Relaxed point defects in HfTmN2 (R-3m)

Each is one defect in a periodic cell, named by the atoms that it adds and removes. Nearby atoms may have rearranged, and its site needn't be the most stable one. Unless it was free, the lattice is the bulk crystal's, which may come from another functional.

One N vacancy (Hf16N31Tm16), relaxed in r2SCAN:
63
Lattice="6.5321 -3.7713 -5.385 0 7.5427 -5.385 6.5321 3.7713 5.385" pbc="T T T"
Hf 6.532 3.771 -10.751
Tm 6.532 0.024 -8.067
Tm 3.287 5.645 -8.067
Tm 9.778 5.645 -8.067
N 6.532 -1.887 -6.647
N 4.888 0.936 -6.641
N 8.176 0.936 -6.641
N 3.255 3.765 -6.641
N 9.81 3.765 -6.641
N 1.632 6.6 -6.647
N 4.899 6.613 -6.641
N 8.165 6.613 -6.641
N 11.432 6.6 -6.647
Hf 4.899 -0.94 -5.384
Hf 8.166 -0.94 -5.384
Hf 6.532 1.835 -5.352
Hf 3.293 1.901 -5.393
Hf 9.772 1.901 -5.393
Hf 1.635 4.713 -5.384
Hf 4.855 4.74 -5.352
Hf 8.209 4.74 -5.352
Hf 11.429 4.713 -5.384
Hf 3.268 7.542 -5.384
Hf 6.532 7.512 -5.393
Hf 9.796 7.542 -5.384
N 6.532 0.001 -4.12
N 4.888 2.822 -4.121
N 8.176 2.822 -4.121
N 3.267 5.657 -4.12
N 6.532 5.67 -4.121
N 9.798 5.657 -4.12
Tm 6.532 -1.842 -2.729
Tm 1.637 0.945 -2.689
Tm 4.896 0.946 -2.69
Tm 8.168 0.946 -2.69
Tm 11.427 0.945 -2.689
Tm 3.267 3.767 -2.69
Tm 6.532 3.771 -2.725
Tm 9.797 3.767 -2.69
Tm 1.671 6.578 -2.729
Tm 4.903 6.601 -2.69
Tm 8.161 6.601 -2.69
Tm 11.393 6.578 -2.729
Tm 6.532 9.424 -2.689
N 3.269 1.888 -1.256
N 9.795 1.888 -1.256
N 6.532 7.539 -1.256
N 6.532 1.895 -1.247
N 4.907 4.71 -1.247
N 8.157 4.71 -1.247
Hf 4.894 2.826 -0.002
Hf 8.17 2.826 -0.002
Hf 6.532 5.662 -0.002
N 1.632 0.942 1.245
N 11.432 0.942 1.245
N 6.532 9.429 1.245
N 4.899 0.953 1.257
N 8.165 0.953 1.257
N 3.275 3.767 1.257
N 6.532 3.771 1.256
N 9.789 3.767 1.257
N 4.908 6.594 1.257
N 8.157 6.594 1.257
